Relaxed structures from a DFT study of the reaction B(CH3)3(g) → B(CH3)2* + CH3* (dissociative adsorption) at two neighbouring atoms of a step's edge (bare C and bare C) on otherwise H-covered 4H-SiC(0001) with bilayer steps

They can include metastable forms and reference structures, such as a clean host or a free molecule. Learned potentials proposed many of the starting structures, and made any amorphous part.

A slab (BC83H71Si80, net moment 2 μB), relaxed in r2SCAN+rVV10 with the first 96 atoms held:
235
Lattice="12.2996 0 0 0 21.3035 0 0 0 25" pbc="T T F"
H 0 1.775 6
H 3.075 1.775 6
H 6.15 1.775 6
H 9.225 1.775 6
H 1.537 4.438 6
H 4.612 4.438 6
H 7.687 4.438 6
H 10.762 4.438 6
H 0 7.101 6
H 3.075 7.101 6
H 6.15 7.101 6
H 9.225 7.101 6
H 1.537 9.764 6
H 4.612 9.764 6
H 7.687 9.764 6
H 10.762 9.764 6
H 0 12.427 6
H 3.075 12.427 6
H 6.15 12.427 6
H 9.225 12.427 6
H 1.537 15.09 6
H 4.612 15.09 6
H 7.687 15.09 6
H 10.762 15.09 6
H 0 17.753 6
H 3.075 17.753 6
H 6.15 17.753 6
H 9.225 17.753 6
H 1.537 20.416 6
H 4.612 20.416 6
H 7.687 20.416 6
H 10.762 20.416 6
C 0 1.775 7.08
C 3.075 1.775 7.08
C 6.15 1.775 7.08
C 9.225 1.775 7.08
C 1.537 4.438 7.08
C 4.612 4.438 7.08
C 7.687 4.438 7.08
C 10.762 4.438 7.08
C 0 7.101 7.08
C 3.075 7.101 7.08
C 6.15 7.101 7.08
C 9.225 7.101 7.08
C 1.537 9.764 7.08
C 4.612 9.764 7.08
C 7.687 9.764 7.08
C 10.762 9.764 7.08
C 0 12.427 7.08
C 3.075 12.427 7.08
C 6.15 12.427 7.08
C 9.225 12.427 7.08
C 1.537 15.09 7.08
C 4.612 15.09 7.08
C 7.687 15.09 7.08
C 10.762 15.09 7.08
C 0 17.753 7.08
C 3.075 17.753 7.08
C 6.15 17.753 7.08
C 9.225 17.753 7.08
C 1.537 20.416 7.08
C 4.612 20.416 7.08
C 7.687 20.416 7.08
C 10.762 20.416 7.08
Si 0 0 7.707
Si 3.075 0 7.707
Si 6.15 0 7.707
Si 9.225 0 7.707
Si 1.537 2.663 7.707
Si 4.612 2.663 7.707
Si 7.687 2.663 7.707
Si 10.762 2.663 7.707
Si 0 5.326 7.707
Si 3.075 5.326 7.707
Si 6.15 5.326 7.707
Si 9.225 5.326 7.707
Si 1.537 7.989 7.707
Si 4.612 7.989 7.707
Si 7.687 7.989 7.707
Si 10.762 7.989 7.707
Si 0 10.652 7.707
Si 3.075 10.652 7.707
Si 6.15 10.652 7.707
Si 9.225 10.652 7.707
Si 1.537 13.315 7.707
Si 4.612 13.315 7.707
Si 7.687 13.315 7.707
Si 10.762 13.315 7.707
Si 0 15.978 7.707
Si 3.075 15.978 7.707
Si 6.15 15.978 7.707
Si 9.225 15.978 7.707
Si 1.537 18.641 7.707
Si 4.612 18.641 7.707
Si 7.687 18.641 7.707
Si 10.762 18.641 7.707
C 0 0.006 9.546
C 3.075 0.007 9.546
C 6.15 0.007 9.546
C 9.225 0.007 9.546
C 1.537 2.65 9.578
C 10.762 2.65 9.579
C 4.612 2.651 9.579
C 7.687 2.651 9.579
C 0 5.298 9.602
C 3.074 5.298 9.602
C 6.15 5.299 9.604
C 9.225 5.298 9.603
C 1.537 7.97 9.604
C 4.612 7.963 9.599
C 7.687 7.962 9.599
C 10.762 7.97 9.604
C 0 10.645 9.609
C 3.073 10.646 9.606
C 6.149 10.647 9.603
C 9.227 10.646 9.606
C 1.539 13.32 9.596
C 4.613 13.32 9.596
C 7.687 13.32 9.596
C 10.762 13.32 9.596
C 0 15.994 9.6
C 3.075 15.994 9.6
C 6.15 15.994 9.6
C 9.224 15.994 9.6
C 1.538 18.677 9.649
C 4.613 18.677 9.65
C 7.687 18.677 9.65
C 10.762 18.677 9.649
Si 0 1.756 10.172
Si 3.075 1.757 10.172
Si 6.15 1.757 10.172
Si 9.225 1.757 10.172
Si 1.537 4.401 10.231
Si 4.612 4.402 10.232
Si 7.688 4.402 10.232
Si 10.763 4.401 10.231
Si 0 7.067 10.235
Si 3.073 7.067 10.238
Si 6.15 7.069 10.241
Si 9.226 7.067 10.238
Si 1.537 9.746 10.245
Si 10.762 9.746 10.245
Si 4.612 9.754 10.231
Si 7.687 9.754 10.228
Si 0 12.43 10.207
Si 3.077 12.428 10.212
Si 6.15 12.427 10.214
Si 9.224 12.429 10.212
Si 1.538 15.1 10.215
Si 4.613 15.099 10.215
Si 7.687 15.099 10.215
Si 10.762 15.1 10.215
Si 0 17.771 10.245
Si 3.075 17.771 10.245
Si 6.15 17.771 10.245
Si 9.225 17.771 10.245
Si 1.538 20.496 10.257
Si 4.613 20.497 10.257
Si 7.687 20.497 10.257
Si 10.762 20.496 10.257
H 3.08 12.449 11.703
H 6.151 12.437 11.703
H 0 12.463 11.699
H 9.222 12.45 11.703
H 1.538 15.094 11.705
H 4.613 15.092 11.706
H 7.687 15.093 11.705
H 10.761 15.093 11.705
H 0 17.736 11.736
H 3.075 17.736 11.736
H 6.15 17.736 11.736
H 9.225 17.736 11.736
C 0 1.586 12.048
C 3.075 1.587 12.048
C 6.15 1.589 12.048
C 9.225 1.587 12.048
C 1.536 4.292 12.118
C 4.611 4.295 12.12
C 7.689 4.294 12.12
C 10.764 4.292 12.118
C 0 6.994 12.123
C 3.067 6.989 12.127
C 6.15 6.984 12.134
C 9.232 6.989 12.129
C 4.607 9.505 12.061
C 7.692 9.502 12.058
C 1.532 9.644 12.122
C 10.766 9.644 12.122
Si 1.538 0.518 12.347
Si 4.613 0.52 12.347
Si 7.687 0.52 12.347
Si 10.762 0.518 12.347
H 1.53 10.659 12.544
H 10.769 10.659 12.544
Si 0 3.36 12.72
Si 3.074 3.362 12.72
Si 6.15 3.365 12.721
Si 9.226 3.362 12.72
Si 1.532 6.082 12.739
Si 4.605 6.085 12.743
Si 7.693 6.085 12.744
Si 10.768 6.082 12.739
Si 0 8.772 12.752
Si 3.061 8.779 12.761
Si 6.148 8.792 12.769
Si 9.238 8.78 12.76
H 7.761 11.478 13.689
H 4.84 12.107 13.739
H 1.538 21.201 13.698
H 4.613 21.203 13.699
H 7.687 21.203 13.699
H 10.762 21.201 13.698
H 7.372 13.131 14.056
H 0 3.348 14.21
H 3.073 3.35 14.211
H 9.227 3.35 14.211
H 6.15 3.352 14.211
H 1.529 6.089 14.23
H 4.602 6.091 14.235
H 7.697 6.09 14.235
H 10.771 6.088 14.23
H -0.001 8.771 14.243
H 3.076 8.778 14.25
H 6.154 8.811 14.258
H 9.215 8.792 14.25
C 7.582 12.168 14.53
C 4.907 11.818 14.791
H 4.224 10.987 14.986
H 8.518 12.231 15.09
B 6.365 11.57 15.316
H 4.51 12.667 15.368
H 7.513 10.159 16.604
C 6.613 10.778 16.644
H 5.775 10.172 16.993
H 6.82 11.525 17.424

A slab (BC83H71Si80, net moment 2 μB), relaxed in r2SCAN+rVV10 with the first 96 atoms held:
235
Lattice="12.2996 0 0 0 21.3035 0 0 0 25" pbc="T T F"
H 0 1.775 6
H 3.075 1.775 6
H 6.15 1.775 6
H 9.225 1.775 6
H 1.537 4.438 6
H 4.612 4.438 6
H 7.687 4.438 6
H 10.762 4.438 6
H 0 7.101 6
H 3.075 7.101 6
H 6.15 7.101 6
H 9.225 7.101 6
H 1.537 9.764 6
H 4.612 9.764 6
H 7.687 9.764 6
H 10.762 9.764 6
H 0 12.427 6
H 3.075 12.427 6
H 6.15 12.427 6
H 9.225 12.427 6
H 1.537 15.09 6
H 4.612 15.09 6
H 7.687 15.09 6
H 10.762 15.09 6
H 0 17.753 6
H 3.075 17.753 6
H 6.15 17.753 6
H 9.225 17.753 6
H 1.537 20.416 6
H 4.612 20.416 6
H 7.687 20.416 6
H 10.762 20.416 6
C 0 1.775 7.08
C 3.075 1.775 7.08
C 6.15 1.775 7.08
C 9.225 1.775 7.08
C 1.537 4.438 7.08
C 4.612 4.438 7.08
C 7.687 4.438 7.08
C 10.762 4.438 7.08
C 0 7.101 7.08
C 3.075 7.101 7.08
C 6.15 7.101 7.08
C 9.225 7.101 7.08
C 1.537 9.764 7.08
C 4.612 9.764 7.08
C 7.687 9.764 7.08
C 10.762 9.764 7.08
C 0 12.427 7.08
C 3.075 12.427 7.08
C 6.15 12.427 7.08
C 9.225 12.427 7.08
C 1.537 15.09 7.08
C 4.612 15.09 7.08
C 7.687 15.09 7.08
C 10.762 15.09 7.08
C 0 17.753 7.08
C 3.075 17.753 7.08
C 6.15 17.753 7.08
C 9.225 17.753 7.08
C 1.537 20.416 7.08
C 4.612 20.416 7.08
C 7.687 20.416 7.08
C 10.762 20.416 7.08
Si 0 0 7.707
Si 3.075 0 7.707
Si 6.15 0 7.707
Si 9.225 0 7.707
Si 1.537 2.663 7.707
Si 4.612 2.663 7.707
Si 7.687 2.663 7.707
Si 10.762 2.663 7.707
Si 0 5.326 7.707
Si 3.075 5.326 7.707
Si 6.15 5.326 7.707
Si 9.225 5.326 7.707
Si 1.537 7.989 7.707
Si 4.612 7.989 7.707
Si 7.687 7.989 7.707
Si 10.762 7.989 7.707
Si 0 10.652 7.707
Si 3.075 10.652 7.707
Si 6.15 10.652 7.707
Si 9.225 10.652 7.707
Si 1.537 13.315 7.707
Si 4.612 13.315 7.707
Si 7.687 13.315 7.707
Si 10.762 13.315 7.707
Si 0 15.978 7.707
Si 3.075 15.978 7.707
Si 6.15 15.978 7.707
Si 9.225 15.978 7.707
Si 1.537 18.641 7.707
Si 4.612 18.641 7.707
Si 7.687 18.641 7.707
Si 10.762 18.641 7.707
C 0 0.006 9.546
C 3.075 0.007 9.546
C 6.15 0.007 9.546
C 9.225 0.007 9.546
C 1.537 2.65 9.579
C 10.762 2.65 9.578
C 4.612 2.651 9.579
C 7.688 2.651 9.579
C 0 5.298 9.602
C 3.074 5.298 9.603
C 6.15 5.298 9.603
C 9.225 5.298 9.602
C 1.537 7.969 9.604
C 4.612 7.963 9.599
C 7.687 7.964 9.6
C 10.762 7.97 9.604
C 0 10.645 9.609
C 3.073 10.646 9.607
C 6.15 10.646 9.603
C 9.226 10.646 9.607
C 1.539 13.32 9.597
C 4.613 13.32 9.596
C 7.687 13.32 9.597
C 10.761 13.32 9.596
C 0 15.994 9.6
C 3.076 15.994 9.601
C 6.15 15.995 9.6
C 9.225 15.995 9.6
C 1.538 18.677 9.649
C 4.613 18.677 9.649
C 7.687 18.677 9.65
C 10.762 18.677 9.649
Si 0 1.756 10.172
Si 3.075 1.757 10.172
Si 6.15 1.757 10.172
Si 9.225 1.757 10.172
Si 1.537 4.401 10.231
Si 4.612 4.402 10.231
Si 7.688 4.402 10.232
Si 10.762 4.401 10.231
Si 0 7.067 10.235
Si 3.073 7.068 10.238
Si 6.15 7.068 10.239
Si 9.226 7.067 10.237
Si 1.537 9.746 10.245
Si 10.762 9.746 10.244
Si 4.612 9.753 10.231
Si 7.687 9.754 10.233
Si 0 12.43 10.207
Si 3.077 12.428 10.211
Si 6.149 12.426 10.212
Si 9.223 12.428 10.212
Si 1.538 15.1 10.215
Si 4.613 15.099 10.215
Si 7.687 15.101 10.215
Si 10.762 15.1 10.214
Si 0 17.771 10.245
Si 3.075 17.771 10.245
Si 6.15 17.771 10.245
Si 9.225 17.771 10.245
Si 1.538 20.496 10.257
Si 4.613 20.497 10.257
Si 7.687 20.497 10.257
Si 10.762 20.496 10.257
H 6.146 12.431 11.701
H 9.221 12.448 11.703
H 0.001 12.463 11.699
H 3.083 12.45 11.703
H 1.537 15.093 11.705
H 4.615 15.091 11.706
H 7.688 15.099 11.705
H 10.763 15.094 11.704
H 0 17.736 11.736
H 3.075 17.736 11.736
H 6.15 17.735 11.736
H 9.225 17.735 11.736
C 0 1.586 12.048
C 3.075 1.587 12.048
C 6.15 1.589 12.048
C 9.225 1.587 12.048
C 1.536 4.292 12.118
C 4.611 4.294 12.119
C 7.689 4.294 12.12
C 10.763 4.292 12.118
C 0 6.994 12.123
C 3.067 6.989 12.128
C 6.15 6.982 12.13
C 9.232 6.989 12.126
C 4.607 9.502 12.061
C 7.69 9.507 12.068
C 1.532 9.644 12.123
C 10.766 9.644 12.121
Si 1.538 0.518 12.347
Si 4.613 0.52 12.347
Si 7.687 0.52 12.347
Si 10.762 0.518 12.347
H 1.53 10.658 12.545
H 10.769 10.658 12.543
Si 0 3.36 12.72
Si 3.073 3.362 12.72
Si 6.15 3.364 12.721
Si 9.226 3.362 12.72
Si 1.531 6.082 12.739
Si 4.606 6.085 12.742
Si 7.693 6.085 12.742
Si 10.768 6.082 12.739
Si -0.001 8.772 12.753
Si 3.061 8.78 12.762
Si 6.147 8.787 12.772
Si 9.239 8.778 12.76
H 7.288 13.402 13.519
H 1.538 21.202 13.698
H 4.613 21.203 13.699
H 7.687 21.203 13.699
H 10.762 21.202 13.698
H 4.955 12.129 13.773
H 0 3.348 14.21
H 9.226 3.35 14.211
H 3.073 3.35 14.211
H 6.15 3.352 14.211
H 1.528 6.088 14.23
H 4.605 6.091 14.234
H 7.696 6.092 14.233
H 10.77 6.089 14.23
H 9.23 8.774 14.25
H 12.295 8.773 14.243
H 3.08 8.787 14.252
H 6.142 8.775 14.259
H 8.69 12.73 14.388
C 7.641 13.028 14.481
C 5.206 11.849 14.8
H 4.741 10.891 15.044
B 6.734 11.939 15.15
H 7.647 13.89 15.166
H 4.71 12.595 15.44
H 7.759 10.127 15.667
C 7.353 10.984 16.225
H 8.203 11.408 16.766
H 6.636 10.565 16.935
